Relaxed crystal structures

ZnAu2SiTe4 (P-4), relaxed in HSE06:
{"group": "P-4", "cell": {"a": 6.836, "c": 6.764}, "sites": [["Si", "1a", 0, 0, 0], ["Zn", "1b", 0, 0, 0.5], ["Au", "2g", 0, 0.5, 0.7658], ["Te", "4h", 0.1922, 0.2204, 0.231]]}

Cu2ZnSnO4 (P2/c), relaxed in HSE06:
{"group": "P2/c", "cell": {"a": 6.056, "b": 6.358, "c": 5.449, "beta": 107.41}, "sites": [["Zn", "2e", 0, 0.1157, 0.25], ["Sn", "2e", 0, 0.6327, 0.25], ["Cu", "2f", 0.5, 0.8653, 0.25], ["Cu", "2f", 0.5, 0.3851, 0.25], ["O", "4g", 0.1812, 0.133, 0.6448], ["O", "4g", 0.18, 0.614, 0.6398]]}

Cu2ZnSiS4 (P-421m), relaxed in r2SCAN:
{"group": "P-42_1m", "cell": {"a": 5.274, "c": 10.329}, "sites": [["Cu", "2a", 0, 0, 0], ["Zn", "2b", 0, 0, 0.5], ["Si", "2c", 0, 0.5, 0.2387], ["Cu", "2c", 0, 0.5, 0.754], ["S", "4e", 0.2374, 0.7374, 0.1285], ["S", "4e", 0.7367, 0.2367, 0.6334]]}

Cu2ZnSiSe4 (Pna21), relaxed in HSE06:
{"group": "Pna2_1", "cell": {"a": 13.542, "b": 7.864, "c": 6.478}, "sites": [["Si", "4a", 0.0871, 0.7536, 0.992], ["Cu", "4a", 0.9242, 0.7502, 0.4942], ["Zn", "4a", 0.8382, -0.0064, -0.005], ["Cu", "4a", 0.8359, 0.4995, 0.0023], ["Se", "4a", 0.9284, 0.7426, 0.8706], ["Se", "4a", 0.089, 0.749, 0.3462], ["Se", "4a", 0.1657, 0.9936, 0.8777], ["Se", "4a", 0.1636, 0.5111, 0.8759]]}
